Crystal record: PtTa2Te2Se4 (C2/m)

PtTa2Te2Se4 was built from PtTa2Se6 (C2/m; itself a constructed crystal) by replacing 33.3% of the Se by Te in an ordered pattern.

We optimised the atoms and lattice with plane-wave r2SCAN+rVV10 in our DFT code, keeping the symmetry. For comparison we relaxed it with rVV10 (our DFT code).

Computing times, on virtual CPUs of a shared AMD EPYC server
Method | k-points | One run
r2SCAN+rVV10 (our DFT code) | 9×9×9 | 2.5 min on 2 CPUs
r2SCAN+rVV10 (VASP) | 9×9×9 | not given
rVV10 (our DFT code) | 9×9×9 | 2.1 min on 2 CPUs
HSE06 (our DFT code) | 9×9×9 | 1.7 min on 16 CPUs
One run is the wall time to compute the 9-atom cell from scratch, at fixed geometry with those k-points, plus any analysis of its bands, orbitals and charges, which differs between methods.

The density of states is a broadened average over interpolated bands, and can be 20% or more from the value at the Fermi level itself.

Formation energy (eV/atom): r2SCAN+rVV10 gives −0.653, rVV10 gives −0.501
Volume per atom (Å³): r2SCAN+rVV10 gives 23.88, rVV10 gives 24.71
Density of states within 0.4 eV of E_F (states/eV per atom): r2SCAN+rVV10 gives 0.17, rVV10 gives 0.20

It has no band gap in r2SCAN+rVV10. It has none in HSE06 either.

Its r2SCAN+rVV10 energy of mixing from PtTa2Se6 and PtTa2Te6 in the C2/m structure is −8 meV/atom.

{"space_group": "C2/m (No. 12)", "abc_angstrom": [13.18, 3.435, 10.501], "angles": [90, 115.32, 90], "sites": [["Te", "4i", 0.0037, 0, 0.7525], ["Se", "4i", 0.2058, 0, 0.1231], ["Se", "4i", 0.3296, 0, 0.4512], ["Ta", "4i", 0.6777, 0, 0.2918], ["Pt", "2a", 0, 0, 0]]}